Relaxed structures: R-3m RbLaS2(0001) on I-42d CuPN2(100)

2 cells of RbLaS2(0001) on 1 of CuPN2(100), with [11-20] along [010]; the film is strained by +3.6% and +3.1% in the plane and −2.8% along its normal. The learned potential PET-MAD placed the film on the substrate, for up to three pairs of terminations. DFT then relaxed up to 6 Å on each side of the interface, with the rest of the substrate held and the rest of the film rigid, and the same atoms of each slab alone.

The interface (16 Cu, 6 La, 32 N, 16 P, 6 Rb and 12 S atoms), relaxed in r2SCAN+rVV10:
88
Lattice="4.45 0 0 0 7.6672 0 0 0 53.76" pbc="T T F"
P 0.564 3.765 6.63
Cu 3.818 0.855 7.263
N 3.849 2.812 7.254
N 1.563 0.782 7.651
N 0.882 5.031 7.668
Cu 2.503 3.93 7.986
N 3.415 6.768 8.161
Cu 0.781 2.259 8.615
P 0.062 5.788 8.85
P 2.212 7.639 8.875
N 1.161 6.663 9.729
N 3.718 4.751 9.889
N 2.987 0.949 10
N 1.139 2.889 10.377
Cu 0.006 0.046 11.042
P 4.449 3.833 11.034
P 2.256 1.918 11.056
Cu 2.282 5.669 11.059
N 3.347 2.889 11.833
N 1.489 0.958 12.17
N 0.736 4.792 12.17
N 3.337 6.709 12.547
P 2.225 0 13.283
Cu 0 1.917 13.283
Cu 2.225 3.834 13.283
P 0 5.75 13.283
N 1.113 6.709 14.018
N 2.961 0.958 14.395
N 3.714 4.792 14.395
N 1.113 2.875 14.772
Cu 0 0 15.508
P 2.225 1.917 15.508
P 0 3.834 15.508
Cu 2.225 5.75 15.508
N 3.337 2.875 16.244
N 1.489 0.958 16.62
N 0.736 4.792 16.62
N 3.337 6.709 16.997
P 2.225 0 17.733
Cu 0 1.917 17.733
Cu 2.225 3.834 17.733
P 0 5.75 17.733
N 1.113 6.709 18.469
N 2.961 0.958 18.845
N 3.714 4.792 18.845
N 1.128 2.865 19.201
Cu 0.067 0.067 19.96
P 2.231 1.915 19.99
P 0.029 3.838 19.964
Cu 2.222 5.709 19.996
N 3.372 2.859 20.655
N 0.747 4.811 21.036
N 1.501 0.998 21.147
N 3.388 6.766 21.321
P 4.427 5.78 22.166
P 2.292 7.638 22.199
Cu 2.971 3.492 22.408
N 1.186 6.654 22.892
Cu 0.252 1.857 23.068
N 3.099 0.733 23.393
N 3.764 4.985 23.396
N 1.62 2.959 23.807
Cu 1.61 4.901 23.763
P 2.792 2.033 24.439
Rb 4.167 6.816 25.688
S 1.916 0.439 27.685
S 4.139 4.354 27.763
La 4.139 1.786 29.058
La 1.916 5.568 29.169
S 1.914 3.005 30.587
S 4.14 6.898 30.604
Rb 1.912 0.475 32.811
Rb 4.137 4.309 32.811
S 4.136 1.756 35.047
S 1.911 5.59 35.047
La 1.913 3.031 36.509
La 4.138 6.865 36.509
S 1.913 0.474 37.977
S 4.138 4.308 37.977
Rb 4.137 1.753 40.209
Rb 1.912 5.587 40.209
S 1.91 3.065 42.419
S 4.136 6.826 42.405
La 1.909 0.497 43.82
La 4.133 4.28 43.922
S 4.138 1.708 45.28
S 1.912 5.627 45.367
Rb 4.138 6.906 47.253

The strained slab of R-3m RbLaS2(0001) alone (6 La, 6 Rb and 12 S atoms), relaxed in r2SCAN+rVV10:
24
Lattice="4.45 0 0 0 7.6672 0 0 0 34.56" pbc="T T F"
Rb 4.117 6.82 6.528
S 1.891 0.435 8.388
S 4.117 4.368 8.496
La 4.117 1.795 9.838
La 1.891 5.574 9.954
S 1.891 3 11.341
S 4.117 6.916 11.363
Rb 1.892 0.481 13.579
Rb 4.117 4.315 13.579
S 4.116 1.762 15.816
S 1.891 5.596 15.816
La 1.893 3.038 17.277
La 4.118 6.871 17.277
S 1.893 0.481 18.745
S 4.118 4.314 18.745
Rb 4.117 1.759 20.977
Rb 1.892 5.593 20.977
S 1.89 3.071 23.187
S 4.116 6.832 23.173
La 1.888 0.503 24.588
La 4.113 4.286 24.69
S 4.118 1.714 26.049
S 1.892 5.633 26.135
Rb 4.118 6.912 28.021
